Relaxed structures: I23 Bi12SiO20(100) on C2/c BiVO4(010)

1 cell of Bi12SiO20(100) on 4 of BiVO4(010), with [010] along [001]; the film is strained by +1.6% and +1.5% in the plane and −0.5% along its normal. The learned potential PET-MAD placed the film on the substrate, for up to three pairs of terminations. DFT then relaxed up to 6 Å on each side of the interface, with the rest of the substrate held and the rest of the film rigid, and the same atoms of each slab alone.

The interface (80 Bi, 208 O, 4 Si and 32 V atoms), relaxed in r2SCAN+rVV10:
324
Lattice="10.2208 0 0 0.0033 10.2354 0 0 0 56" pbc="T T F"
O 2.406 1.825 6.736
O 7.517 1.825 6.736
O 2.408 6.943 6.736
O 7.518 6.943 6.736
O 0.123 3.327 6.765
O 5.234 3.327 6.765
O 0.125 8.445 6.765
O 5.235 8.445 6.765
V 1.275 2.559 7.691
V 6.385 2.559 7.691
Bi 3.843 5.098 7.722
Bi 8.953 5.098 7.722
V 1.276 7.677 7.691
V 6.387 7.677 7.691
Bi 3.845 10.215 7.722
Bi 8.955 10.215 7.722
O 0.452 1.229 8.577
O 5.562 1.229 8.577
O 2.111 3.873 8.588
O 7.221 3.873 8.588
O 0.453 6.346 8.577
O 5.564 6.346 8.577
O 2.112 8.99 8.588
O 7.223 8.99 8.588
O 3.075 1.259 9.534
O 8.185 1.259 9.534
O 4.592 3.86 9.534
O 9.703 3.86 9.534
O 3.077 6.377 9.534
O 8.187 6.377 9.534
O 4.594 8.977 9.534
O 9.704 8.977 9.534
Bi 1.28 0.001 10.437
Bi 6.391 0.001 10.437
V 3.83 2.558 10.433
V 8.941 2.558 10.433
Bi 1.282 5.119 10.437
Bi 6.392 5.119 10.437
V 3.832 7.675 10.433
V 8.942 7.675 10.433
O 5.068 1.871 11.373
O 10.179 1.871 11.373
O 2.597 3.245 11.378
O 7.707 3.245 11.378
O 5.07 6.989 11.373
O 10.18 6.989 11.373
O 2.599 8.363 11.378
O 7.709 8.363 11.378
O 2.556 0.724 12.465
O 7.666 0.724 12.465
O 0.001 4.394 12.465
O 5.112 4.394 12.465
O 2.557 5.841 12.465
O 7.668 5.841 12.465
O 0.003 9.512 12.465
O 5.113 9.512 12.465
V 3.833 0 13.381
V 8.943 0 13.381
Bi 1.278 2.559 13.386
Bi 6.389 2.559 13.386
V 3.834 5.118 13.381
V 8.945 5.118 13.381
Bi 1.28 7.677 13.386
Bi 6.391 7.677 13.386
O 4.546 1.271 14.303
O 9.656 1.271 14.303
O 3.121 3.847 14.303
O 8.232 3.847 14.303
O 4.548 6.388 14.303
O 9.658 6.388 14.303
O 3.123 8.965 14.303
O 8.233 8.965 14.303
O 1.991 1.271 15.371
O 7.101 1.271 15.371
O 0.566 3.847 15.371
O 5.676 3.847 15.371
O 1.992 6.388 15.371
O 7.103 6.388 15.371
O 0.568 8.965 15.371
O 5.678 8.965 15.371
V 1.278 0 16.293
V 6.388 0 16.293
Bi 3.834 2.559 16.288
Bi 8.944 2.559 16.288
V 1.279 5.118 16.293
V 6.39 5.118 16.293
Bi 3.835 7.677 16.288
Bi 8.946 7.677 16.288
O 0.001 0.724 17.209
O 5.111 0.724 17.209
O 2.556 4.394 17.209
O 7.667 4.394 17.209
O 0.002 5.841 17.209
O 5.113 5.841 17.209
O 2.558 9.512 17.209
O 7.668 9.512 17.209
O 2.555 1.835 18.247
O 7.666 1.835 18.247
O 0.001 3.282 18.247
O 5.112 3.282 18.247
O 2.557 6.953 18.247
O 7.668 6.953 18.247
O 0.003 8.4 18.247
O 5.113 8.4 18.247
Bi 3.833 0 19.169
Bi 8.943 0 19.169
V 1.278 2.559 19.163
V 6.389 2.559 19.163
Bi 3.834 5.118 19.169
Bi 8.945 5.118 19.169
V 1.28 7.676 19.163
V 6.391 7.676 19.163
O 0.565 1.288 20.085
O 5.676 1.288 20.085
O 1.992 3.83 20.085
O 7.102 3.83 20.085
O 0.567 6.406 20.085
O 5.677 6.406 20.085
O 1.993 8.947 20.085
O 7.104 8.947 20.085
O 3.12 1.288 21.153
O 8.231 1.288 21.153
O 4.547 3.829 21.153
O 9.657 3.829 21.153
O 3.122 6.406 21.153
O 8.232 6.406 21.153
O 4.548 8.947 21.153
O 9.659 8.947 21.153
Bi 1.278 0 22.07
Bi 6.388 0 22.07
V 3.834 2.559 22.075
V 8.944 2.559 22.075
Bi 1.279 5.118 22.07
Bi 6.39 5.118 22.07
V 3.835 7.677 22.075
V 8.946 7.677 22.075
O 0 1.835 22.991
O 5.111 1.835 22.991
O 2.557 3.282 22.991
O 7.667 3.282 22.991
O 0.002 6.953 22.991
O 5.112 6.953 22.991
O 2.558 8.4 22.991
O 7.669 8.4 22.991
O 7.631 0.734 24.014
O 10.202 4.368 23.967
O 7.71 5.856 23.996
O 10.201 9.53 24.04
O 2.566 0.693 24.063
O 5.121 4.443 24.061
O 2.543 5.854 24.106
O 5.05 9.52 24.068
Bi 6.389 2.539 24.847
V 8.972 5.085 24.919
V 8.91 10.218 24.931
Bi 1.301 2.489 24.984
V 3.839 5.143 24.977
Bi 6.525 7.647 24.974
V 3.82 10.202 25.02
Bi 1.197 7.641 25.059
O 8.25 3.752 25.785
O 9.769 6.257 25.838
O 8.228 8.965 25.829
O 4.613 1.237 25.865
O 9.637 1.24 25.886
O 3.187 3.835 25.862
O 4.551 6.372 25.995
O 3.13 8.898 25.98
O 2.053 1.146 26.746
O 7.259 6.293 26.693
O 2.025 6.426 26.91
O 7.097 1.118 26.993
O 0.604 3.771 26.969
O 5.803 3.825 27
O 5.643 8.802 26.998
O 0.5 8.88 27.261
Bi 8.739 2.451 27.683
V 1.277 0.081 27.824
Bi 4.179 2.685 27.806
V 1.414 5.039 27.77
V 6.587 5.235 27.797
Bi 3.904 7.584 27.762
V 6.367 10.075 27.941
O 2.822 4.399 28.537
O 0.098 1.045 28.642
O 5.515 6.156 28.671
O 5.096 0.504 28.832
O 7.931 4.663 28.755
Bi 9.11 7.803 28.835
O 0.437 5.612 29.028
O 7.461 9.271 28.959
O 2.424 9.841 28.996
O 5.254 3.271 29.741
O 7.655 1.893 29.767
O 9.715 8.958 30.471
Si 6.45 2.584 30.631
Bi 9.172 4.523 30.607
Bi 3.484 0.712 30.686
O 3.748 6.373 30.784
O 8.671 6.51 30.825
Bi 9.748 0.792 30.954
Bi 3.115 4.439 30.968
O 4.232 9.135 31.141
O 7.224 3.731 31.566
O 5.681 1.537 31.655
O 1.458 0.165 31.856
O 1.247 5.148 31.938
Bi 3.058 7.792 32.339
Bi 6.103 5.919 32.402
Bi 6.525 9.471 32.386
Bi 9.708 7.559 32.607
O 8.48 0.37 32.701
O 4.382 4.549 32.758
O 2.832 2.309 33.05
O 10.075 2.702 33.054
O 4.915 7.514 33.316
O 7.746 7.79 33.282
O 9.414 5.603 33.668
O 3.27 9.663 33.759
Bi 1.619 0.73 33.895
Bi 8.201 2.284 33.858
Bi 4.681 2.73 33.92
Bi 1.013 4.462 33.885
O 6.482 5.123 34.331
O 6.185 10.188 34.314
O 2.072 6.583 34.693
O 0.288 8.613 34.714
O 8.893 1.136 35.54
O 3.752 3.855 35.541
Bi 8.201 5.812 35.523
Bi 4.452 9.415 35.526
Si 1.211 7.612 35.652
O 3.752 1.133 35.786
O 8.889 3.856 35.788
Bi 4.477 5.795 35.807
Bi 8.17 9.433 35.802
O 0.215 6.7 36.607
O 2.203 8.518 36.615
O 6.16 5.032 37.004
O 6.481 10.188 37
Bi 1.004 0.63 37.418
Bi 1.408 4.362 37.419
Bi 4.522 2.336 37.478
Bi 8.112 2.654 37.483
O 3.217 5.597 37.648
O 9.422 9.628 37.647
O 7.687 7.467 38.131
O 4.952 7.761 38.125
O 10.057 2.337 38.191
O 2.577 2.653 38.187
O 4.304 0.48 38.693
O 8.332 4.504 38.7
Bi 3.016 7.471 38.831
Bi 9.626 7.756 38.83
Bi 6.5 5.746 38.928
Bi 6.144 9.473 38.926
O 1.075 5.042 39.355
O 1.346 10.189 39.353
O 7.219 1.495 39.705
O 5.421 3.499 39.71
Bi 3.089 0.694 40.533
Bi 9.561 4.297 40.536
O 3.784 6.254 40.55
O 8.864 8.973 40.55
Si 6.32 2.495 40.662
Bi 9.586 0.678 40.817
Bi 3.058 4.315 40.812
O 8.864 6.25 40.796
O 3.78 8.974 40.798
O 5.324 1.583 41.617
O 7.312 3.401 41.625
O 1.369 5.07 42.01
O 1.051 10.15 42.014
Bi 6.116 5.748 42.428
Bi 6.52 9.479 42.429
Bi 9.634 7.453 42.488
Bi 3.003 7.772 42.493
O 8.326 0.48 42.658
O 4.31 4.511 42.657
O 2.575 2.35 43.141
O 10.061 2.644 43.134
O 4.949 7.455 43.201
O 7.69 7.771 43.197
O 9.416 5.598 43.703
O 3.223 9.622 43.71
Bi 8.124 2.353 43.841
Bi 4.514 2.639 43.84
Bi 1.388 0.628 43.938
Bi 1.032 4.355 43.935
O 6.494 5.009 44.314
O 6.149 10.219 44.318
O 2.002 6.532 44.83
O 0.423 8.689 44.822
O 8.909 1.173 45.546
O 3.734 3.82 45.545
Bi 8.112 5.781 45.534
Bi 4.536 9.446 45.538
O 3.745 1.157 45.764
O 8.899 3.834 45.762
Bi 4.379 5.772 45.81
Si 1.208 7.611 45.76
Bi 8.265 9.457 45.809
O 0.102 6.891 46.769
O 2.305 8.33 46.779
O 6.138 5.057 46.926
O 6.505 10.171 46.927
Bi 4.376 2.178 47.54
Bi 8.272 2.817 47.541
O 3.263 5.636 47.639
O 9.388 9.589 47.636
Bi 1.032 0.507 47.77
Bi 1.394 4.476 47.761
O 7.605 7.549 48.164
O 5.032 7.689 48.165
O 10.102 2.292 48.324
O 2.55 2.708 48.333
O 4.201 0.225 48.425
O 8.435 4.774 48.42
Bi 6.598 5.827 48.791
Bi 2.87 7.554 48.79
Bi 9.767 7.665 48.786
Bi 6.041 9.406 48.795
O 1.23 5.995 49.238
O 1.187 9.225 49.25

The strained slab of I23 Bi12SiO20(100) alone (48 Bi, 80 O and 4 Si atoms), relaxed in r2SCAN+rVV10:
132
Lattice="10.2208 0 0 0.0033 10.2354 0 0 0 33.6" pbc="T T F"
O 7.27 1.444 7.171
O 5.398 3.543 7.17
Bi 9.141 0.532 7.873
Bi 3.527 4.459 7.872
O 4.122 6.395 7.928
O 8.55 8.831 7.927
Si 6.335 2.494 7.981
Bi 3.14 0.921 8.241
Bi 9.53 4.069 8.24
O 8.647 5.903 8.38
O 4.027 9.323 8.382
O 5.306 1.608 8.948
O 7.366 3.381 8.945
O 1.216 4.991 9.027
O 1.238 10.234 9.027
Bi 9.54 7.5 9.452
Bi 3.132 7.726 9.455
Bi 6.25 5.852 9.552
Bi 6.421 9.375 9.551
O 8.414 0.551 9.866
O 4.253 4.44 9.866
O 2.826 1.949 10.147
O 9.844 3.041 10.147
O 5.014 7.545 10.385
O 7.659 7.68 10.384
O 9.578 5.762 11.043
O 3.094 9.461 11.046
Bi 1.341 0.389 11.099
Bi 8.06 2.351 11.085
Bi 4.61 2.642 11.084
Bi 1.109 4.602 11.098
O 6.505 5.066 11.501
O 6.166 10.16 11.501
O 2.104 6.571 11.901
O 0.345 8.657 11.903
O 8.905 1.137 12.738
O 3.764 3.855 12.739
Bi 8.213 5.812 12.722
Bi 4.464 9.415 12.725
Si 1.223 7.613 12.851
O 3.764 1.133 12.984
O 8.902 3.857 12.986
Bi 4.489 5.796 13.005
Bi 8.183 9.433 13
O 0.227 6.701 13.805
O 2.216 8.518 13.813
O 6.172 5.033 14.202
O 6.494 10.188 14.199
Bi 1.016 0.63 14.616
Bi 1.42 4.362 14.617
Bi 4.534 2.336 14.676
Bi 8.124 2.654 14.682
O 3.229 5.598 14.847
O 9.434 9.629 14.846
O 7.699 7.468 15.33
O 4.964 7.762 15.323
O 10.07 2.337 15.389
O 2.59 2.654 15.385
O 4.316 0.481 15.892
O 8.344 4.505 15.898
Bi 3.028 7.471 16.029
Bi 9.639 7.756 16.028
Bi 6.512 5.746 16.127
Bi 6.157 9.473 16.124
O 1.088 5.042 16.553
O 1.358 10.19 16.551
O 7.231 1.495 16.904
O 5.433 3.5 16.908
Bi 3.101 0.694 17.732
Bi 9.573 4.297 17.734
O 3.796 6.254 17.748
O 8.876 8.973 17.749
Si 6.332 2.495 17.86
Bi 9.598 0.678 18.015
Bi 3.071 4.315 18.01
O 8.876 6.251 17.994
O 3.793 8.974 17.996
O 5.336 1.583 18.815
O 7.324 3.401 18.823
O 1.381 5.071 19.209
O 1.063 10.15 19.212
Bi 6.129 5.748 19.626
Bi 6.532 9.48 19.627
Bi 9.646 7.454 19.686
Bi 3.015 7.772 19.691
O 8.338 0.48 19.857
O 4.322 4.511 19.855
O 2.587 2.35 20.34
O 10.073 2.644 20.333
O 4.961 7.455 20.399
O 7.702 7.771 20.395
O 9.428 5.598 20.901
O 3.235 9.622 20.908
Bi 8.137 2.354 21.039
Bi 4.527 2.639 21.038
Bi 1.4 0.628 21.137
Bi 1.044 4.356 21.134
O 6.506 5.01 21.513
O 6.161 10.219 21.516
O 2.014 6.532 22.028
O 0.435 8.689 22.02
O 8.921 1.173 22.744
O 3.746 3.821 22.744
Bi 8.124 5.781 22.733
Bi 4.548 9.446 22.736
O 3.758 1.157 22.962
O 8.911 3.835 22.96
Bi 4.391 5.773 23.009
Si 1.22 7.611 22.959
Bi 8.277 9.457 23.007
O 0.115 6.892 23.967
O 2.317 8.331 23.978
O 6.15 5.057 24.125
O 6.517 10.171 24.125
Bi 4.388 2.178 24.738
Bi 8.284 2.818 24.739
O 3.275 5.636 24.838
O 9.4 9.589 24.834
Bi 1.045 0.507 24.968
Bi 1.406 4.476 24.959
O 7.618 7.549 25.362
O 5.045 7.689 25.363
O 10.114 2.292 25.523
O 2.563 2.708 25.531
O 4.213 0.226 25.623
O 8.448 4.775 25.618
Bi 6.61 5.827 25.99
Bi 2.883 7.555 25.988
Bi 9.779 7.665 25.984
Bi 6.053 9.406 25.993
O 1.242 5.995 26.436
O 1.2 9.226 26.448
